Relaxed structures from a DFT study of anatase TiO2 with 1 Gd for Ti and 1 Ta for Ti in 8 formula units; lowest arrangement found, stress-free

They can include metastable forms, forms that only their symmetry keeps from distorting, and reference structures, such as a clean host or a free molecule. Many lattices were held, and may come from another functional. Learned potentials proposed many of the starting structures, and made any amorphous part.

A crystal, started in the anatase structure (1 Gd, 16 O, 1 Ta and 6 Ti atoms), loosely relaxed in PBEsol with the lattice free:
24
Lattice="3.8592 3.7729 -0.0159 3.8577 -3.7714 0.0094 0.008 0.0314 -10.1819" pbc="T T T"
O 3.882 -1.905 -9.893
O 3.906 0.239 -8.334
O 3.883 3.43 -8.321
Gd 3.889 -1.938 -7.663
Ti 3.89 1.832 -7.374
O 2.06 1.838 -6.914
O 5.721 1.831 -6.898
O 3.882 1.832 -5.373
O 3.888 -1.947 -5.274
Ti 2.089 -1.964 -4.992
Ti 2.048 1.862 -5.006
O 5.819 -0.056 -4.528
O 1.968 -0.048 -4.532
O 5.696 1.823 -2.957
O 2.051 1.857 -2.939
Ta 1.912 -0.037 -2.502
Ti 5.771 -0.033 -2.506
O 3.872 -0.18 -2.152
O 3.851 -3.71 -2.149
O 5.788 -0.052 -0.566
O 1.932 -0.095 -0.529
O 3.824 1.799 -0.202
Ti 3.901 -0.148 -0.11
Ti 3.836 3.522 -0.125

A crystal, started in the anatase structure (1 Gd, 16 O, 1 Ta and 6 Ti atoms), relaxed in PBEsol with the lattice free:
24
Lattice="3.8433 3.7825 -0.0224 3.8383 -3.7773 0.018 0.0036 0.0487 -10.1748" pbc="T T T"
Ti 0.082 0.08 -10.15
Ti 3.872 0.085 -10.15
O 3.768 -1.817 -9.787
O 3.95 1.964 -9.807
O 3.858 -3.69 -8.196
O 3.886 0.086 -8.217
Ti 3.8 -1.805 -7.78
Ti 3.762 1.976 -7.797
O 5.787 -1.751 -7.462
O 1.954 -1.682 -7.373
O 3.759 -2.042 -5.855
O 3.974 1.754 -5.89
Ti 1.947 -1.886 -5.396
Gd 1.947 1.835 -5.13
O 1.948 -0.323 -4.437
O 5.781 0.252 -4.415
O 1.951 1.865 -2.877
O 1.961 -1.869 -2.383
Ti 1.952 -0.086 -2.379
Ta 5.791 -0.01 -2.406
O 0.04 -0.004 -1.998
O 3.864 0.01 -2.002
O 5.788 -0.092 -0.393
O 1.951 0.123 -0.4

A crystal, started in the anatase structure (1 Gd, 16 O, 1 Ta and 6 Ti atoms), relaxed in r2SCAN+rVV10 with the lattice free:
24
Lattice="3.8427 3.7822 -0.0248 3.8386 -3.7777 0.0201 0.004 0.0547 -10.1802" pbc="T T T"
Ti 0.081 0.086 -10.157
Ti 3.873 0.09 -10.157
O 3.758 -1.81 -9.795
O 3.965 1.971 -9.815
O 3.851 -3.682 -8.2
O 3.889 0.094 -8.223
Ti 3.807 -1.798 -7.786
Ti 3.77 1.983 -7.806
O 5.785 -1.747 -7.475
O 1.951 -1.668 -7.379
O 3.756 -2.043 -5.86
O 3.971 1.755 -5.895
Ti 5.787 1.894 -5.425
Gd 1.943 1.831 -5.132
O 1.947 -0.331 -4.431
O 5.778 0.255 -4.414
O 1.948 1.867 -2.874
O 1.968 -1.87 -2.363
Ti 1.953 -0.085 -2.378
Ta 5.792 -0.006 -2.408
O 0.04 -0.009 -2.001
O 3.865 0.015 -2.005
O 5.788 -0.105 -0.394
O 1.951 0.137 -0.398

A crystal, started in the anatase structure (1 Gd, 16 O, 1 Ta and 6 Ti atoms), relaxed in LDA with the lattice free:
24
Lattice="3.7922 3.747 -0.015 3.7896 -3.7439 0.0522 -0.0515 0.0846 -10.1306" pbc="T T T"
Ti 0.001 0.11 -10.105
Ti 3.75 0.12 -10.086
O 3.674 -1.756 -9.715
O 3.871 1.989 -9.727
O 3.773 0.136 -8.164
O 3.727 -3.607 -8.131
Ti 3.77 -1.74 -7.717
Ti 3.733 2.006 -7.745
O 5.645 -1.658 -7.376
O 1.853 -1.557 -7.301
O 3.636 -2.08 -5.825
O 3.851 1.66 -5.85
Ti 5.638 1.88 -5.377
Gd 1.842 1.813 -5.107
O 1.84 -0.324 -4.394
O 5.644 0.241 -4.367
O 1.902 1.844 -2.866
O 2.1 -1.844 -2.371
Ti 1.933 -0.061 -2.364
Ta 5.725 0.011 -2.381
O 3.828 0.1 -1.964
O 3.853 3.657 -1.997
O 5.718 -0.089 -0.364
O 1.927 0.134 -0.391
